Relaxed structures from a DFT study of these cases:
- a (100) superlattice of rutile TiO2 and GeO2; 2 and 1 cation planes in turn, stress-free
- rutile GeO2; stress-free

They can include metastable forms, forms that only their symmetry keeps from distorting, and reference structures, such as a clean host or a free molecule. Many lattices were held, and may come from another functional. Learned potentials proposed many of the starting structures, and made any amorphous part.

A crystal, started in the rutile structure (GeTi2O6), relaxed in PBEsol with the lattice free:
{"group": "Pnnm", "cell": {"a": 4.549, "b": 13.653, "c": 2.914}, "sites": [["Ge", "2d", 0, 0.5, 0.5], ["O", "4g", 0.1873, 0.7702, 0], ["O", "4g", 0.1926, 0.4364, 0], ["O", "4g", 0.2062, 0.0986, 0], ["Ti", "4g", 0.0023, 0.836, 0.5]]}

A crystal, started in the rutile structure (GeTi2O6), relaxed in r2SCAN+rVV10 with the lattice free:
{"group": "Pnnm", "cell": {"a": 4.534, "b": 13.614, "c": 2.919}, "sites": [["Ge", "2d", 0, 0.5, 0.5], ["O", "4g", 0.1879, 0.7701, 0], ["O", "4g", 0.1924, 0.4366, 0], ["O", "4g", 0.207, 0.0983, 0], ["Ti", "4g", 0.0016, 0.8361, 0.5]]}

A crystal, started in the rutile structure (GeTi2O6), relaxed in LDA with the lattice free:
{"group": "Pnnm", "cell": {"a": 4.508, "b": 13.532, "c": 2.894}, "sites": [["Ge", "2d", 0, 0.5, 0.5], ["O", "4g", 0.1892, 0.77, 0], ["O", "4g", 0.1925, 0.4363, 0], ["O", "4g", 0.206, 0.0984, 0], ["Ti", "4g", 0.0021, 0.8358, 0.5]]}
